Relaxed structures: C2/c Pd5B2(100) on Fm-3m Cu(110)

2 cells of Pd5B2(100) on 6 of Cu(110), with [010] along [1-10]; the film is strained by +1.7% and −2.2% in the plane and +0.4% along its normal. The learned potential PET-MAD placed the film on the substrate, for up to three pairs of terminations. DFT then relaxed up to 6 Å on each side of the interface, with the rest of the substrate held and the rest of the film rigid, and the same atoms of each slab alone.

The interface (16 B, 60 Cu and 40 Pd atoms), relaxed in r2SCAN+rVV10:
116
Lattice="5.0479 0 0 0 10.7081 0 0 0 38.4" pbc="T T F"
Cu 1.266 1.783 7.137
Cu 3.789 1.783 7.137
Cu 1.266 5.352 7.137
Cu 3.789 5.352 7.137
Cu 1.266 8.921 7.137
Cu 3.789 8.921 7.137
Cu 0.004 3.568 8.272
Cu 2.528 3.568 8.272
Cu 0.004 7.137 8.272
Cu 2.528 7.137 8.272
Cu 0.004 10.706 8.272
Cu 2.528 10.706 8.272
Cu 1.267 1.785 9.569
Cu 3.791 1.785 9.569
Cu 1.267 5.354 9.569
Cu 3.791 5.354 9.569
Cu 1.267 8.924 9.569
Cu 3.791 8.924 9.569
Cu 0.001 0 10.804
Cu 2.525 0 10.804
Cu 0.001 3.569 10.804
Cu 2.525 3.569 10.804
Cu 0.001 7.139 10.804
Cu 2.525 7.139 10.804
Cu 1.262 1.785 12.043
Cu 3.786 1.785 12.043
Cu 1.262 5.354 12.043
Cu 3.786 5.354 12.043
Cu 1.262 8.924 12.043
Cu 3.786 8.924 12.043
Cu 0.002 3.576 13.297
Cu 2.518 3.577 13.325
Cu 2.524 7.135 13.306
Cu 5.044 7.134 13.297
Cu 0.002 10.706 13.309
Cu 2.518 10.706 13.297
Cu 3.781 1.788 14.511
Cu 1.26 8.907 14.544
Cu 1.261 1.788 14.585
Cu 1.258 5.369 14.564
Cu 3.78 5.362 14.57
Cu 3.779 8.911 14.553
Cu 5.045 3.59 15.776
Cu 2.519 7.128 15.842
Cu 5.033 7.157 15.803
Cu 0 10.667 15.827
Cu 2.511 10.68 15.783
Cu 2.514 3.613 15.881
Cu 3.775 1.756 16.907
Cu 1.274 1.766 17.11
Cu 1.228 5.42 17.097
Cu 3.817 5.425 17.123
Cu 1.264 8.886 17.066
Cu 3.716 8.898 17.099
Cu 5.012 3.512 18.182
Cu 4.995 7.306 18.304
Cu 2.481 10.668 18.269
Cu 4.999 10.539 18.366
Cu 2.517 6.983 18.521
Pd 2.522 3.868 18.667
Cu 3.757 1.711 19.188
Pd 1.451 8.93 19.745
Pd 1.158 1.757 19.777
Pd 0.429 5.377 19.75
Pd 4.038 8.234 20.597
B 1.853 3.781 20.733
Pd 2.902 5.71 20.855
Pd 3.126 0.246 21.038
Pd 3.932 3.159 21.137
B 4.895 1.27 21.389
B 4.76 6.455 21.41
B 2.397 9.101 21.561
Pd 1.357 7.495 22.33
Pd 0.611 10.181 22.256
Pd 1.468 2.225 22.388
Pd 0.703 4.825 22.38
Pd 3.978 6.949 23.399
Pd 4.073 1.554 23.49
Pd 3.066 9.581 23.524
Pd 3.114 4.27 23.576
B 5.028 3.436 23.91
B 2.094 6.107 23.898
B 5.007 8.795 23.927
B 2.173 0.773 23.965
Pd 1.409 2.385 25.063
Pd 0.689 5.061 25.063
Pd 1.409 7.739 25.063
Pd 0.689 10.415 25.063
Pd 3.21 0.476 26.011
Pd 3.933 3.154 26.011
Pd 3.21 5.83 26.011
Pd 3.933 8.508 26.011
B 2.51 2.068 27.191
B 4.628 4.745 27.194
B 2.51 7.422 27.191
B 4.628 10.099 27.194
Pd 0.601 1.241 27.563
Pd 1.492 3.918 27.564
Pd 0.601 6.595 27.563
Pd 1.492 9.272 27.564
Pd 3.235 0.513 28.68
Pd 3.904 3.189 28.678
Pd 3.235 5.867 28.68
Pd 3.904 8.543 28.678
B 4.556 1.577 30.099
Pd 1.476 2.412 30.081
B 2.578 4.254 30.095
Pd 0.611 5.089 30.078
B 4.556 6.931 30.099
Pd 1.476 7.766 30.081
B 2.578 9.608 30.095
Pd 0.611 10.443 30.078
Pd 3.171 0.494 31.329
Pd 3.961 3.174 31.327
Pd 3.171 5.848 31.329
Pd 3.961 8.528 31.327

The strained slab of C2/c Pd5B2(100) alone (16 B and 40 Pd atoms), relaxed in r2SCAN+rVV10:
56
Lattice="5.0479 0 0 0 10.7081 0 0 0 25.6" pbc="T T F"
Pd 1.432 2.324 7.008
Pd 0.666 5.001 7.008
Pd 1.432 7.678 7.008
Pd 0.666 10.355 7.008
B 0.029 1.252 8.223
B 2.071 3.929 8.22
B 0.029 6.606 8.223
B 2.071 9.283 8.22
Pd 3.129 0.438 8.317
Pd 4.019 3.115 8.317
Pd 3.129 5.792 8.317
Pd 4.019 8.469 8.317
Pd 1.386 2.343 9.65
Pd 1.386 7.697 9.65
Pd 0.717 5.02 9.65
Pd 0.717 10.374 9.65
Pd 4.035 1.593 10.799
Pd 3.116 4.27 10.799
Pd 4.035 6.947 10.799
Pd 3.116 9.624 10.799
B 2.11 0.79 11.107
B 5.041 3.466 11.109
B 2.11 6.144 11.107
B 5.041 8.82 11.11
Pd 1.414 2.379 12.325
Pd 0.694 5.055 12.325
Pd 1.414 7.733 12.325
Pd 0.694 10.409 12.325
Pd 3.216 0.47 13.273
Pd 3.938 3.148 13.273
Pd 3.216 5.824 13.273
Pd 3.938 8.502 13.273
B 2.515 2.062 14.453
B 4.634 4.739 14.455
B 2.515 7.416 14.453
B 4.634 10.093 14.455
Pd 0.606 1.236 14.825
Pd 1.497 3.912 14.826
Pd 0.606 6.59 14.825
Pd 1.497 9.266 14.826
Pd 3.24 0.508 15.942
Pd 3.909 3.183 15.94
Pd 3.24 5.862 15.942
Pd 3.909 8.538 15.94
Pd 1.481 2.406 17.343
Pd 0.616 5.083 17.34
Pd 1.481 7.76 17.343
Pd 0.616 10.437 17.34
B 4.561 1.571 17.361
B 2.583 4.248 17.357
B 4.561 6.925 17.361
B 2.583 9.602 17.357
Pd 3.176 0.489 18.591
Pd 3.966 3.168 18.588
Pd 3.176 5.843 18.591
Pd 3.966 8.522 18.588

The interface (16 B, 60 Cu and 40 Pd atoms), relaxed in r2SCAN+rVV10:
116
Lattice="5.0479 0 0 0 10.7081 0 0 0 38.4" pbc="T T F"
Cu 1.266 1.783 7.195
Cu 3.789 1.783 7.195
Cu 1.266 5.352 7.195
Cu 3.789 5.352 7.195
Cu 1.266 8.921 7.195
Cu 3.789 8.921 7.195
Cu 0.004 3.568 8.33
Cu 2.528 3.568 8.33
Cu 0.004 7.137 8.33
Cu 2.528 7.137 8.33
Cu 0.004 10.706 8.33
Cu 2.528 10.706 8.33
Cu 1.267 1.785 9.628
Cu 3.791 1.785 9.628
Cu 1.267 5.354 9.628
Cu 3.791 5.354 9.628
Cu 1.267 8.924 9.628
Cu 3.791 8.924 9.628
Cu 0.001 0 10.863
Cu 2.525 0 10.863
Cu 0.001 3.569 10.863
Cu 2.525 3.569 10.863
Cu 0.001 7.139 10.863
Cu 2.525 7.139 10.863
Cu 1.262 1.785 12.101
Cu 3.786 1.785 12.101
Cu 1.262 5.354 12.101
Cu 3.786 5.354 12.101
Cu 1.262 8.924 12.101
Cu 3.786 8.924 12.101
Cu 2.525 0.024 13.373
Cu 5.045 0.023 13.369
Cu 2.526 3.548 13.368
Cu 5.046 3.55 13.375
Cu 2.526 7.14 13.353
Cu 5.046 7.137 13.351
Cu 1.265 5.326 14.591
Cu 3.787 5.326 14.607
Cu 1.259 8.954 14.584
Cu 3.783 8.955 14.604
Cu 1.261 1.787 14.653
Cu 3.787 1.787 14.662
Cu 2.527 7.137 15.808
Cu 5.042 7.146 15.804
Cu 2.53 0.037 15.906
Cu 5.045 0.032 15.898
Cu 2.528 3.542 15.893
Cu 5.043 3.541 15.91
Cu 1.296 8.892 17.046
Cu 1.226 5.406 17.064
Cu 3.769 5.404 17.12
Cu 3.799 8.889 17.106
Cu 1.261 1.779 17.277
Cu 3.786 1.778 17.354
Cu 2.415 3.736 18.308
Cu 2.467 7.147 18.288
Cu 0.058 7.176 18.281
Cu 0.103 10.529 18.335
Cu 5.039 3.71 18.358
Cu 2.528 10.552 18.37
Pd 3.789 5.713 19.888
Pd 3.796 8.607 19.903
Pd 1.265 1.744 20.054
Pd 3.896 0.549 20.315
Pd 3.655 3.096 20.317
Pd 1.219 4.376 20.647
Pd 1.244 7.077 20.639
Pd 1.332 9.807 20.671
B 2.366 0.64 21.618
B 0.133 2.831 21.598
B 2.592 5.649 21.553
B 5.013 8.458 21.551
Pd 3.585 7.233 22.477
Pd 4.102 4.555 22.597
Pd 3.958 9.902 22.649
Pd 3.63 1.877 22.753
Pd 1.457 0.237 23.438
Pd 1.141 2.905 23.401
Pd 1.535 5.576 23.4
Pd 1.051 8.254 23.389
B 0.188 4.316 24.659
B 2.293 6.982 24.731
B 0.14 9.634 24.675
B 2.308 1.621 24.811
Pd 4.211 6.152 25.01
Pd 4.203 0.755 25.118
Pd 3.342 3.478 25.084
Pd 3.302 8.8 25.064
Pd 1.573 0.033 26.16
Pd 0.878 2.711 26.158
Pd 1.573 5.387 26.16
Pd 0.878 8.065 26.158
Pd 3.265 1.929 27.425
Pd 4.233 4.606 27.425
Pd 3.265 7.283 27.425
Pd 4.233 9.96 27.425
B 0.182 1.134 27.535
B 2.268 3.81 27.543
B 0.182 6.488 27.535
B 2.268 9.164 27.543
Pd 0.816 2.672 28.831
Pd 1.63 5.349 28.832
Pd 0.816 8.026 28.831
Pd 1.63 10.704 28.832
Pd 4.145 0.738 29.965
Pd 3.35 3.416 29.967
Pd 4.145 6.092 29.965
Pd 3.35 8.77 29.967
B 4.992 2.386 30.811
B 2.502 5.067 30.812
B 4.992 7.74 30.811
B 2.502 10.421 30.812
Pd 1.791 1.593 31.279
Pd 0.658 4.269 31.279
Pd 1.791 6.947 31.279
Pd 0.658 9.623 31.279

The strained slab of C2/c Pd5B2(100) alone (16 B and 40 Pd atoms), relaxed in r2SCAN+rVV10:
56
Lattice="5.0479 0 0 0 10.7081 0 0 0 25.6" pbc="T T F"
Pd 3.384 1.929 7.097
Pd 4.12 4.606 7.097
Pd 3.384 7.283 7.097
Pd 4.121 9.96 7.097
Pd 0.78 1.16 8.233
Pd 1.676 3.837 8.233
Pd 0.78 6.514 8.233
Pd 1.676 9.191 8.233
B 2.761 0.347 8.38
B 4.743 3.024 8.38
B 2.761 5.701 8.381
B 4.743 8.378 8.38
Pd 3.382 1.899 9.749
Pd 4.123 4.576 9.749
Pd 3.382 7.253 9.749
Pd 4.123 9.93 9.749
Pd 0.854 2.649 10.652
Pd 1.604 5.326 10.653
Pd 0.855 8.003 10.652
Pd 1.604 10.68 10.653
B 2.28 1.581 11.85
B 0.178 4.258 11.85
B 2.28 6.935 11.85
B 0.179 9.612 11.85
Pd 4.218 0.765 12.183
Pd 3.289 3.442 12.182
Pd 4.218 6.119 12.183
Pd 3.289 8.796 12.182
Pd 0.883 2.71 13.349
Pd 0.883 8.064 13.349
Pd 1.578 0.032 13.351
Pd 1.578 5.386 13.351
Pd 3.27 1.928 14.616
Pd 4.238 4.606 14.616
Pd 3.27 7.282 14.616
Pd 4.238 9.96 14.616
B 0.186 1.133 14.727
B 2.272 3.809 14.734
B 0.186 6.487 14.727
B 2.272 9.164 14.734
Pd 0.82 2.671 16.023
Pd 1.634 5.349 16.023
Pd 0.82 8.025 16.023
Pd 1.634 10.703 16.023
Pd 4.15 0.737 17.157
Pd 3.354 3.415 17.158
Pd 4.15 6.091 17.157
Pd 3.354 8.769 17.158
B 4.997 2.385 18.002
B 2.506 5.066 18.004
B 4.997 7.739 18.002
B 2.506 10.42 18.004
Pd 1.795 1.592 18.47
Pd 0.662 4.268 18.47
Pd 1.795 6.946 18.47
Pd 0.662 9.622 18.47

The interface (16 B, 60 Cu and 40 Pd atoms), relaxed in r2SCAN+rVV10:
116
Lattice="5.0479 0 0 0 10.7081 0 0 0 38.4" pbc="T T F"
Cu 1.266 1.783 7.115
Cu 3.789 1.783 7.115
Cu 1.266 5.352 7.115
Cu 3.789 5.352 7.115
Cu 1.266 8.921 7.115
Cu 3.789 8.921 7.115
Cu 0.004 3.568 8.25
Cu 2.528 3.568 8.25
Cu 0.004 7.137 8.25
Cu 2.528 7.137 8.25
Cu 0.004 10.706 8.25
Cu 2.528 10.706 8.25
Cu 1.267 1.785 9.547
Cu 3.791 1.785 9.547
Cu 1.267 5.354 9.547
Cu 3.791 5.354 9.547
Cu 1.267 8.924 9.547
Cu 3.791 8.924 9.547
Cu 0.001 0 10.782
Cu 2.525 0 10.782
Cu 0.001 3.569 10.782
Cu 2.525 3.569 10.782
Cu 0.001 7.139 10.782
Cu 2.525 7.139 10.782
Cu 1.262 1.785 12.021
Cu 3.786 1.785 12.021
Cu 1.262 5.354 12.021
Cu 3.786 5.354 12.021
Cu 1.262 8.924 12.021
Cu 3.786 8.924 12.021
Cu 2.517 0.002 13.303
Cu 5.04 0 13.264
Cu 5.044 3.549 13.292
Cu 2.525 3.558 13.274
Cu 2.525 7.143 13.284
Cu 5.043 7.151 13.278
Cu 1.258 1.777 14.54
Cu 1.251 5.344 14.48
Cu 3.795 5.343 14.523
Cu 1.267 8.93 14.535
Cu 3.764 1.771 14.566
Cu 3.765 8.933 14.553
Cu 5.043 10.706 15.712
Cu 5.023 3.502 15.831
Cu 2.509 3.573 15.762
Cu 2.513 7.116 15.782
Cu 5.035 7.183 15.767
Cu 2.512 0.001 15.881
Cu 1.114 5.336 16.897
Cu 3.819 5.355 16.991
Cu 1.322 1.837 17.104
Cu 1.31 8.843 17.091
Cu 3.757 8.881 17.121
Cu 3.764 1.82 17.169
Cu 0.118 10.687 18.017
Cu 2.41 3.927 18.2
Cu 2.345 6.747 18.263
Cu 5.028 7.187 18.304
Cu 2.52 10.661 18.433
Cu 0.069 3.35 18.576
Pd 4.089 5.37 19.787
Pd 3.055 2.413 19.922
Pd 3.201 8.308 19.852
Pd 4.364 0.034 20.22
B 2.346 4.405 20.32
B 5.008 1.953 20.394
B 4.93 7.257 20.412
B 2.342 10.094 20.464
Pd 1.568 6.223 21.027
Pd 0.702 3.603 21.278
Pd 0.825 8.859 21.368
Pd 1.504 0.913 21.519
Pd 3.23 4.348 22.344
Pd 4.032 7.011 22.341
Pd 3.269 9.678 22.447
Pd 4.032 1.696 22.45
B 2.594 0.556 23.722
B 4.684 3.252 23.706
Pd 0.64 5.133 23.744
B 2.619 5.878 23.671
B 4.718 8.544 23.66
Pd 1.63 7.755 23.818
Pd 1.592 2.465 23.864
Pd 0.644 10.439 23.878
Pd 4.003 1.651 25.088
Pd 3.308 4.329 25.086
Pd 4.003 7.005 25.088
Pd 3.308 9.682 25.086
Pd 1.609 0.905 26.314
Pd 0.659 3.582 26.312
Pd 1.609 6.259 26.314
Pd 0.659 8.936 26.312
B 4.701 0.104 26.566
B 2.613 2.781 26.569
B 4.701 5.458 26.566
B 2.613 8.135 26.569
Pd 4.032 1.696 27.792
Pd 3.286 4.373 27.791
Pd 4.032 7.05 27.792
Pd 3.286 9.727 27.791
Pd 1.511 2.444 28.705
Pd 0.76 5.121 28.707
Pd 1.511 7.798 28.705
Pd 0.76 10.475 28.707
B 0.157 1.318 30.062
B 2.104 3.995 30.066
B 0.157 6.672 30.062
B 2.104 9.349 30.066
Pd 3.219 0.478 30.238
Pd 4.089 3.155 30.235
Pd 3.219 5.832 30.238
Pd 4.089 8.509 30.235
Pd 1.5 2.402 31.356
Pd 0.752 5.081 31.359
Pd 1.5 7.756 31.356
Pd 0.752 10.435 31.359

The strained slab of C2/c Pd5B2(100) alone (16 B and 40 Pd atoms), relaxed in r2SCAN+rVV10:
56
Lattice="5.0479 0 0 0 10.7081 0 0 0 25.6" pbc="T T F"
Pd 4.209 0.063 7.12
Pd 3.099 2.741 7.12
Pd 4.208 5.419 7.119
Pd 3.097 8.095 7.12
B 4.939 1.95 7.563
B 2.369 4.628 7.564
B 4.938 7.306 7.564
B 2.368 9.982 7.564
Pd 1.521 0.934 8.406
Pd 0.738 3.611 8.404
Pd 1.519 6.288 8.405
Pd 0.739 8.965 8.407
Pd 4.071 1.657 9.543
Pd 3.237 4.334 9.541
Pd 4.07 7.011 9.542
Pd 3.238 9.688 9.542
B 2.606 0.517 10.861
Pd 1.618 2.402 10.935
B 4.704 3.194 10.861
Pd 0.643 5.079 10.935
B 2.605 5.872 10.862
Pd 1.618 7.756 10.935
B 4.704 8.549 10.861
Pd 0.644 10.433 10.936
Pd 4.003 1.607 12.223
Pd 3.308 4.285 12.221
Pd 4.003 6.961 12.223
Pd 3.308 9.639 12.221
Pd 1.608 0.862 13.448
Pd 0.659 3.538 13.446
Pd 1.608 6.216 13.448
Pd 0.659 8.893 13.446
B 4.7 0.06 13.7
B 2.612 2.737 13.703
B 4.7 5.415 13.7
B 2.612 8.091 13.703
Pd 4.031 1.652 14.926
Pd 3.285 4.329 14.925
Pd 4.031 7.006 14.926
Pd 3.285 9.683 14.925
Pd 1.51 2.4 15.839
Pd 0.759 5.077 15.842
Pd 1.51 7.754 15.839
Pd 0.759 10.431 15.842
B 0.156 1.274 17.197
B 2.103 3.951 17.201
B 0.156 6.628 17.197
B 2.103 9.305 17.201
Pd 3.218 0.434 17.372
Pd 4.088 3.111 17.369
Pd 3.218 5.788 17.372
Pd 4.088 8.465 17.369
Pd 1.499 2.358 18.491
Pd 0.751 5.037 18.493
Pd 1.499 7.712 18.491
Pd 0.751 10.391 18.493
